Relaxed structures: Fm-3m YP(100) on P4/mbm Hf3Si2(100)

8 cells of YP(100) on 5 of Hf3Si2(100), with [011] along [01-1]; the film is strained by +1.6% and −2.6% in the plane and +0.3% along its normal. The learned potential PET-MAD placed the film on the substrate, for up to three pairs of terminations. DFT then relaxed up to 6 Å on each side of the interface, with the rest of the substrate held and the rest of the film rigid, and the same atoms of each slab alone.

The interface (60 Hf, 40 P, 40 Si and 40 Y atoms), relaxed in r2SCAN+rVV10:
180
Lattice="3.6444 6.9865 0 -14.5775 6.9865 0 0 0 40.32" pbc="T T F"
Si -3.644 2.727 6.881
Si 0.001 2.727 6.881
Si -10.932 9.714 6.881
Si -7.288 9.714 6.881
Si -3.644 9.714 6.881
Hf -9.112 4.596 7.287
Hf -5.468 4.596 7.287
Hf -1.823 4.596 7.287
Hf 1.821 4.596 7.287
Hf -9.112 11.582 7.287
Hf -1.823 1.242 8.199
Hf -12.756 8.229 8.199
Hf -9.112 8.229 8.199
Hf -5.467 8.229 8.199
Hf -1.823 8.229 8.199
Si -10.933 6.122 8.533
Si -7.289 6.122 8.533
Si -3.645 6.122 8.533
Si 0 6.122 8.533
Si -10.933 13.109 8.533
Hf -7.291 3.494 9.484
Hf -3.646 3.494 9.484
Hf -0.002 3.494 9.484
Hf -10.935 10.48 9.484
Hf -7.291 10.48 9.484
Si 0 0.865 10.276
Si -10.933 7.851 10.276
Si -7.289 7.851 10.276
Si -3.644 7.851 10.276
Si 0 7.851 10.276
Hf -9.111 5.783 10.642
Hf -5.467 5.783 10.642
Hf -1.823 5.783 10.642
Hf 1.822 5.783 10.642
Hf -9.111 12.77 10.642
Hf -1.822 2.263 11.721
Hf -12.755 9.25 11.721
Hf -9.111 9.25 11.721
Hf -5.467 9.25 11.721
Hf -1.822 9.25 11.721
Si -7.289 4.357 12.057
Si -3.644 4.357 12.057
Si 0 4.357 12.057
Si -10.933 11.344 12.057
Si -7.289 11.344 12.057
Hf 0 0 12.921
Hf -10.933 6.987 12.921
Hf -7.289 6.987 12.921
Hf -3.644 6.987 12.921
Hf 0 6.987 12.921
Si -3.644 2.629 13.785
Si 0 2.629 13.785
Si -10.933 9.615 13.785
Si -7.289 9.615 13.785
Si -3.644 9.615 13.785
Hf -9.111 4.703 14.131
Hf -5.467 4.704 14.131
Hf -1.822 4.704 14.131
Hf 1.822 4.704 14.131
Hf -9.111 11.69 14.131
Hf -1.815 1.234 15.207
Hf -12.746 8.205 15.204
Hf -5.464 8.196 15.229
Hf -1.844 8.212 15.222
Hf -9.114 8.202 15.264
Si 0.002 6.139 15.524
Si -10.938 13.114 15.514
Si -10.914 6.11 15.559
Si -7.299 6.118 15.589
Si -3.638 6.135 15.552
Hf -3.66 3.499 16.359
Hf 0.05 3.517 16.443
Hf -7.248 10.453 16.419
Hf -3.674 10.475 16.444
Hf -10.949 10.461 16.452
Si 0.052 0.884 17.267
Si -11.016 7.825 17.336
Si -7.251 7.867 17.343
Si -3.643 7.87 17.346
Si -0.018 7.891 17.257
Hf 1.834 5.835 17.545
Hf -9.14 12.676 17.508
Hf -5.414 5.745 17.616
Hf -1.809 5.768 17.584
Hf -9.153 5.76 17.702
Hf -1.767 2.344 18.55
Hf -1.788 9.319 18.75
Hf -9.182 9.165 18.783
Hf -12.773 9.31 18.867
Si -3.57 4.253 19.011
Hf -5.406 9.28 18.975
Si -10.947 11.425 19.036
Si -7.24 4.363 19.078
Si 0.03 4.506 19.12
Si -7.389 11.193 19.057
Hf -11.479 6.731 19.835
Hf -3.423 6.802 19.832
Hf -7.142 6.941 19.846
Hf 0.191 7.104 19.794
Hf 3.413 7.063 19.883
P -0.119 2.832 20.806
P -10.651 8.752 21.212
P -1.706 8.318 21.33
Y -2.772 2.494 21.906
Y -6.246 4.216 21.917
P 1.817 6.782 21.965
Y -7.918 9.699 21.985
P -5.286 10.359 22.005
Y -11.457 11.344 21.957
P -3.568 5.197 22.055
P -8.878 12.406 22.058
Y -0.84 5.588 22.195
Y -9.714 5.985 22.207
P -7.132 6.904 22.307
Y -13.199 8.023 22.345
Y -4.537 7.806 22.375
P -2.579 2.503 24.784
P -6.226 4.226 24.841
P -11.706 11.223 24.786
Y -3.526 5.108 24.918
P -9.862 6.046 24.93
P -0.764 5.99 24.891
Y 1.96 6.876 24.875
P -8.06 9.534 24.856
Y -5.301 10.393 24.939
Y -8.934 12.156 24.916
Y -7.149 6.887 25.025
P -13.512 7.803 24.981
P -4.39 7.771 25.014
Y -1.669 8.624 24.995
Y -10.724 8.668 25.048
Y 0.138 3.392 25.093
Y -2.58 2.524 27.768
P 0.153 3.397 27.768
Y -6.225 4.27 27.768
P -3.492 5.144 27.768
Y -9.869 6.017 27.768
Y -0.758 6.017 27.768
P -7.136 6.89 27.768
P 1.975 6.89 27.768
Y -13.514 7.763 27.768
Y -4.403 7.764 27.768
P -10.78 8.637 27.768
P -1.669 8.637 27.768
Y -8.047 9.51 27.768
P -5.314 10.383 27.768
Y -11.691 11.257 27.768
P -8.958 12.13 27.768
P -2.583 2.528 30.589
Y 0.155 3.401 30.615
P -6.227 4.275 30.589
Y -3.489 5.147 30.615
P -9.872 6.021 30.589
P -0.761 6.021 30.589
Y -7.134 6.894 30.615
Y 1.977 6.894 30.615
P -13.516 7.768 30.589
P -4.405 7.768 30.589
Y -10.778 8.64 30.615
Y -1.667 8.64 30.615
P -8.05 9.515 30.589
Y -5.311 10.387 30.615
P -11.694 11.261 30.589
Y -8.956 12.134 30.615
Y -2.579 2.529 33.345
Y -6.223 4.275 33.345
Y -9.868 6.022 33.345
Y -0.757 6.022 33.345
Y -13.512 7.769 33.345
Y -4.401 7.769 33.345
Y -8.045 9.515 33.345
Y -11.69 11.262 33.345
P 0.154 3.403 33.467
P -3.49 5.149 33.467
P -7.134 6.896 33.467
P 1.977 6.896 33.467
P -10.779 8.643 33.467
P -1.668 8.643 33.467
P -5.312 10.389 33.467
P -8.957 12.136 33.467

The strained slab of Fm-3m YP(100) alone (40 P and 40 Y atoms), relaxed in r2SCAN+rVV10:
80
Lattice="3.6444 6.9865 0 -14.5775 6.9865 0 0 0 25.6" pbc="T T F"
P 0.17 3.402 7.087
P -3.475 5.149 7.087
P -7.119 6.895 7.087
P 1.992 6.895 7.087
P -10.764 8.642 7.087
P -1.653 8.642 7.087
P -5.297 10.388 7.087
P -8.941 12.135 7.087
Y -2.564 2.528 7.212
Y -6.208 4.275 7.212
Y -9.852 6.022 7.212
Y -0.742 6.022 7.212
Y -13.497 7.768 7.212
Y -4.386 7.768 7.212
Y -8.03 9.515 7.212
Y -11.675 11.261 7.212
P -2.563 2.527 9.972
Y 0.17 3.401 9.954
P -6.208 4.274 9.972
Y -3.474 5.147 9.955
P -9.852 6.02 9.972
P -0.741 6.02 9.972
Y -7.119 6.894 9.955
Y 1.992 6.894 9.955
P -13.497 7.767 9.972
P -4.386 7.767 9.972
Y -10.763 8.64 9.955
Y -1.652 8.64 9.955
P -8.03 9.514 9.972
Y -5.297 10.387 9.955
P -11.674 11.26 9.972
Y -8.941 12.134 9.954
Y -2.563 2.526 12.803
P 0.17 3.399 12.803
Y -6.208 4.272 12.803
P -3.474 5.145 12.803
Y -9.852 6.019 12.803
Y -0.741 6.019 12.803
P -7.119 6.892 12.803
P 1.992 6.892 12.803
Y -13.496 7.765 12.803
Y -4.386 7.765 12.803
P -10.763 8.639 12.803
P -1.652 8.639 12.803
Y -8.03 9.512 12.803
P -5.297 10.385 12.803
Y -11.674 11.259 12.803
P -8.941 12.132 12.803
P -2.566 2.53 15.624
Y 0.172 3.402 15.65
P -6.21 4.277 15.624
Y -3.472 5.149 15.65
P -9.855 6.023 15.624
P -0.744 6.023 15.624
Y -7.117 6.896 15.65
Y 1.994 6.896 15.65
P -13.499 7.77 15.624
P -4.388 7.77 15.624
Y -10.761 8.642 15.65
Y -1.65 8.642 15.65
P -8.033 9.517 15.624
Y -5.294 10.389 15.65
P -11.677 11.263 15.624
Y -8.939 12.136 15.65
Y -2.562 2.531 18.38
Y -6.206 4.277 18.38
Y -9.851 6.024 18.38
Y -0.74 6.024 18.38
Y -13.495 7.771 18.38
Y -4.384 7.771 18.38
Y -8.028 9.517 18.38
Y -11.673 11.264 18.38
P 0.171 3.405 18.502
P -3.473 5.151 18.502
P -7.117 6.898 18.502
P 1.994 6.898 18.502
P -10.762 8.644 18.502
P -1.651 8.644 18.502
P -5.295 10.391 18.502
P -8.939 12.138 18.502

The interface (60 Hf, 40 P, 40 Si and 40 Y atoms), relaxed in r2SCAN+rVV10:
180
Lattice="3.6444 6.9865 0 -14.5775 6.9865 0 0 0 40.32" pbc="T T F"
Hf -1.825 1.184 7.022
Hf -12.758 8.17 7.022
Hf -9.114 8.17 7.022
Hf -5.47 8.17 7.022
Hf -1.825 8.17 7.022
Si -10.935 6.174 7.262
Si -7.291 6.174 7.262
Si -3.647 6.174 7.262
Si -0.002 6.174 7.262
Si -10.935 13.161 7.262
Hf -3.647 3.489 8.028
Hf -0.003 3.489 8.028
Hf -10.936 10.475 8.028
Hf -7.292 10.475 8.028
Hf -3.647 10.475 8.028
Si -0.002 0.877 8.978
Si -10.935 7.864 8.978
Si -7.291 7.864 8.978
Si -3.646 7.864 8.978
Si -0.002 7.864 8.978
Hf -9.112 5.804 9.332
Hf -5.468 5.804 9.332
Hf -1.823 5.804 9.332
Hf 1.821 5.804 9.332
Hf -9.112 12.79 9.332
Hf -1.823 2.3 10.345
Hf -12.756 9.287 10.345
Hf -9.112 9.287 10.345
Hf -5.467 9.287 10.345
Hf -1.823 9.287 10.345
Si -7.29 4.351 10.705
Si -3.645 4.351 10.705
Si -0.001 4.351 10.705
Si -10.934 11.338 10.705
Si -7.29 11.338 10.705
Hf -10.937 6.985 11.586
Hf -7.293 6.985 11.586
Hf -3.648 6.985 11.586
Hf -0.004 6.985 11.586
Hf 3.641 6.985 11.586
Si -3.644 2.629 12.428
Si 0 2.629 12.428
Si -10.933 9.615 12.428
Si -7.289 9.615 12.428
Si -3.644 9.615 12.428
Hf -9.111 4.703 12.774
Hf -5.467 4.704 12.774
Hf -1.822 4.704 12.774
Hf 1.822 4.704 12.774
Hf -9.111 11.69 12.774
Hf -1.822 1.21 13.846
Hf -12.755 8.197 13.846
Hf -9.111 8.197 13.846
Hf -5.467 8.197 13.846
Hf -1.822 8.197 13.846
Si -10.933 6.122 14.192
Si -7.289 6.122 14.192
Si -3.644 6.122 14.192
Si 0 6.122 14.192
Si -10.933 13.109 14.192
Hf -7.288 10.497 15.041
Hf -3.641 10.475 15.018
Hf -3.643 3.471 15.053
Hf -0.004 3.483 15.058
Hf -10.925 10.494 15.054
Si -3.665 7.827 15.911
Si 0.001 7.823 15.942
Si -10.921 7.881 15.94
Si -7.281 7.857 15.912
Si -0.004 0.843 15.955
Hf -5.475 5.782 16.233
Hf -9.097 5.828 16.254
Hf -1.847 5.783 16.27
Hf 1.817 5.787 16.291
Hf -9.082 12.8 16.297
Hf -5.455 9.303 17.233
Hf -12.786 9.306 17.337
Hf -1.865 9.257 17.259
Hf -1.813 2.26 17.36
Hf -9.042 9.284 17.351
Si -3.714 4.325 17.608
Si -7.287 4.376 17.592
Si -0.037 4.377 17.663
Si -10.899 11.397 17.665
Si -7.224 11.378 17.656
Hf -0.162 6.914 18.633
Hf -10.925 7.049 18.609
Hf -7.1 6.984 18.564
Hf -3.695 6.944 18.693
Hf -14.525 7.001 18.769
Si -3.776 9.602 19.231
Si -3.704 2.431 19.349
Si -10.965 9.664 19.269
Si -7.008 9.632 19.421
Si -0.046 2.728 19.509
Hf -2.024 4.61 19.54
Hf -5.544 4.497 19.597
Hf 1.835 4.723 19.622
Hf -8.982 4.855 19.599
Hf -8.96 11.486 19.682
P -1.822 6.722 21.051
P -10.964 6.361 21.169
P -3.623 3.368 21.468
P -0.003 1.377 21.64
P -7.268 5.024 21.744
Y 0.934 7.565 21.778
Y -8.241 7.628 21.852
P -5.52 8.44 21.922
Y -11.842 9.217 21.948
Y -2.839 9.296 21.926
P 1.845 4.91 22.144
Y -4.471 5.99 22.061
P -9.204 10.225 22.088
Y -0.722 4.053 22.156
Y -10.129 12.812 22.198
Y -6.538 10.909 22.259
P -8.252 7.542 24.72
P 0.865 7.579 24.68
P -2.733 9.306 24.733
Y -0.037 1.447 24.832
Y -3.67 3.185 24.841
P -0.957 4.071 24.829
Y -7.295 4.953 24.78
P -4.539 5.806 24.781
Y -5.484 8.421 24.825
P -11.889 9.265 24.772
Y 1.791 4.945 24.87
Y -10.953 6.688 24.92
Y -1.822 6.707 24.902
Y -9.179 10.153 24.862
P -6.391 11.065 24.889
P -10.04 12.822 24.868
P -0.025 1.446 27.649
P -3.669 3.193 27.649
Y -0.936 4.066 27.649
P -7.314 4.939 27.649
P 1.797 4.939 27.649
Y -4.58 5.813 27.649
P -10.958 6.686 27.649
P -1.847 6.686 27.649
Y -8.225 7.559 27.649
Y 0.886 7.559 27.649
P -5.491 8.432 27.649
Y -11.869 9.306 27.649
Y -2.758 9.306 27.649
P -9.136 10.179 27.649
Y -6.402 11.052 27.649
Y -10.047 12.799 27.649
Y -0.023 1.45 30.496
Y -3.667 3.196 30.496
P -0.939 4.071 30.47
Y -7.311 4.943 30.496
Y 1.8 4.943 30.496
P -4.583 5.817 30.47
Y -10.956 6.689 30.496
Y -1.845 6.689 30.496
P -8.227 7.564 30.47
P 0.884 7.564 30.47
Y -5.489 8.436 30.496
P -11.872 9.31 30.47
P -2.761 9.31 30.47
Y -9.133 10.183 30.496
P -6.405 11.057 30.47
P -10.05 12.804 30.47
Y -0.934 4.071 33.226
Y -4.579 5.818 33.226
Y -8.223 7.564 33.226
Y 0.888 7.564 33.226
Y -11.867 9.311 33.226
Y -2.756 9.311 33.226
Y -6.401 11.057 33.226
Y -10.045 12.804 33.226
P -0.023 1.452 33.349
P -3.668 3.198 33.349
P -7.312 4.945 33.349
P 1.799 4.945 33.349
P -10.956 6.692 33.349
P -1.845 6.692 33.349
P -5.49 8.438 33.349
P -9.134 10.185 33.349

The interface (60 Hf, 40 P, 40 Si and 40 Y atoms), relaxed in r2SCAN+rVV10:
180
Lattice="3.6444 6.9865 0 -14.5775 6.9865 0 0 0 40.32" pbc="T T F"
Hf -0.001 0.05 6.941
Hf -10.934 7.037 6.941
Hf -7.29 7.037 6.941
Hf -3.645 7.037 6.941
Hf -0.001 7.037 6.941
Si -3.645 2.673 7.689
Si -0.001 2.673 7.689
Si -10.934 9.66 7.689
Si -7.29 9.66 7.689
Si -3.645 9.66 7.689
Hf -9.113 4.725 8.076
Hf -5.468 4.725 8.076
Hf -1.824 4.725 8.076
Hf 1.821 4.725 8.076
Hf -9.113 11.711 8.076
Hf -1.822 1.208 9.117
Hf -12.755 8.195 9.117
Hf -9.111 8.195 9.117
Hf -5.466 8.195 9.117
Hf -1.822 8.195 9.117
Si -10.933 6.121 9.465
Si -7.288 6.121 9.465
Si -3.644 6.121 9.465
Si 0 6.121 9.465
Si -10.933 13.108 9.465
Hf -7.29 3.501 10.327
Hf -3.646 3.501 10.327
Hf -0.001 3.501 10.327
Hf -10.934 10.488 10.327
Hf -7.29 10.488 10.327
Si 0 0.863 11.197
Si -10.933 7.85 11.197
Si -7.288 7.85 11.197
Si -3.644 7.85 11.197
Si 0.001 7.85 11.197
Hf -9.111 5.775 11.543
Hf -5.467 5.775 11.543
Hf -1.823 5.775 11.543
Hf 1.822 5.775 11.543
Hf -9.111 12.761 11.543
Hf -1.822 2.283 12.601
Hf -12.755 9.269 12.601
Hf -9.111 9.269 12.601
Hf -5.467 9.269 12.601
Hf -1.822 9.269 12.601
Si -7.289 4.357 12.947
Si -3.644 4.357 12.947
Si 0 4.357 12.947
Si -10.933 11.344 12.947
Si -7.289 11.344 12.947
Hf 0 0 13.812
Hf -10.933 6.987 13.812
Hf -7.289 6.987 13.812
Hf -3.644 6.987 13.812
Hf 0 6.987 13.812
Si -3.644 2.629 14.676
Si 0 2.629 14.676
Si -10.933 9.615 14.676
Si -7.289 9.615 14.676
Si -3.644 9.615 14.676
Hf -9.109 4.697 15.024
Hf -5.464 4.698 15.044
Hf 1.812 4.723 15.02
Hf -9.119 11.701 15.026
Hf -1.831 4.717 15.066
Hf -12.749 8.186 16.045
Hf -9.113 8.169 16.047
Hf -1.812 1.22 16.127
Hf -5.487 8.182 16.134
Hf -1.844 8.18 16.133
Si -10.932 6.113 16.408
Si -7.281 6.091 16.451
Si -3.67 6.131 16.505
Si 0.008 6.13 16.498
Si -10.938 13.116 16.451
Hf -10.961 10.457 17.178
Hf -3.661 3.51 17.33
Hf 0.043 3.494 17.301
Hf -3.697 10.434 17.338
Hf -7.324 10.457 17.281
Si 0.164 0.893 18.149
Si -7.376 7.818 18.144
Si -10.936 7.861 18.086
Si -0.03 7.899 18.163
Si -3.698 7.838 18.286
Hf -9.172 5.736 18.421
Hf -9.039 12.802 18.509
Hf -5.559 5.718 18.644
Hf -1.835 5.776 18.561
Hf 1.862 5.904 18.66
Hf -1.694 2.146 19.426
Hf -9.2 9.278 19.486
Hf -12.607 9.435 19.512
Hf -5.667 9.224 19.591
Hf -1.808 9.29 19.591
Si -10.859 11.333 19.573
Si -0.003 4.331 19.825
Si -7.489 4.263 19.904
Si -7.307 11.3 19.902
Si -3.554 4.133 19.996
P 2.245 7.135 21.489
P -10.445 8.777 21.824
P 0.528 3.415 21.881
Y -9.409 6.122 21.922
P -6.622 7.181 21.854
P -8.533 12.267 21.892
P -3.033 5.322 21.952
Y -0.348 6.255 22.019
P -4.839 10.47 22.006
P -1.353 8.814 22.116
Y -5.757 4.533 22.209
Y -13.214 7.784 22.162
Y -3.97 7.882 22.206
Y -11.327 11.476 22.2
Y -2.305 2.698 22.352
Y -7.618 9.663 22.352
P -9.459 6.179 24.796
P -0.36 6.164 24.838
Y 0.535 3.557 24.919
P -5.826 4.442 24.94
Y -6.734 7.053 24.923
P -13.153 7.91 24.868
P -4.01 7.917 24.93
Y -10.407 8.78 24.9
Y -4.887 10.561 24.921
P -11.312 11.414 24.917
Y -8.55 12.291 24.915
P -2.196 2.677 24.978
Y -3.099 5.306 24.951
Y 2.332 7.032 24.974
Y -1.306 8.79 24.951
P -7.668 9.672 24.984
Y -2.194 2.679 27.746
P 0.539 3.552 27.746
Y -5.838 4.426 27.746
P -3.105 5.299 27.746
Y -9.483 6.172 27.746
Y -0.372 6.172 27.746
P -6.749 7.045 27.746
P 2.362 7.046 27.746
Y -13.127 7.919 27.746
Y -4.016 7.919 27.746
P -10.394 8.792 27.746
P -1.283 8.792 27.746
Y -7.66 9.665 27.746
P -4.927 10.539 27.746
Y -11.305 11.412 27.746
P -8.572 12.285 27.746
P -2.196 2.683 30.566
Y 0.542 3.556 30.593
P -5.841 4.43 30.566
Y -3.103 5.303 30.593
P -9.485 6.177 30.566
P -0.374 6.177 30.566
Y -6.747 7.049 30.593
Y 2.364 7.049 30.593
P -13.13 7.923 30.566
P -4.019 7.923 30.566
Y -10.392 8.796 30.593
Y -1.281 8.796 30.593
P -7.663 9.67 30.566
Y -4.925 10.542 30.593
P -11.307 11.417 30.566
Y -8.569 12.289 30.593
Y -2.192 2.684 33.323
Y -5.837 4.431 33.323
Y -9.481 6.177 33.323
Y -0.37 6.177 33.323
Y -13.125 7.924 33.323
Y -4.014 7.924 33.323
Y -7.659 9.671 33.323
Y -11.303 11.417 33.323
P 0.541 3.558 33.445
P -3.103 5.305 33.445
P -6.748 7.051 33.445
P 2.363 7.051 33.445
P -10.392 8.798 33.445
P -1.281 8.798 33.445
P -4.926 10.544 33.445
P -8.57 12.291 33.445
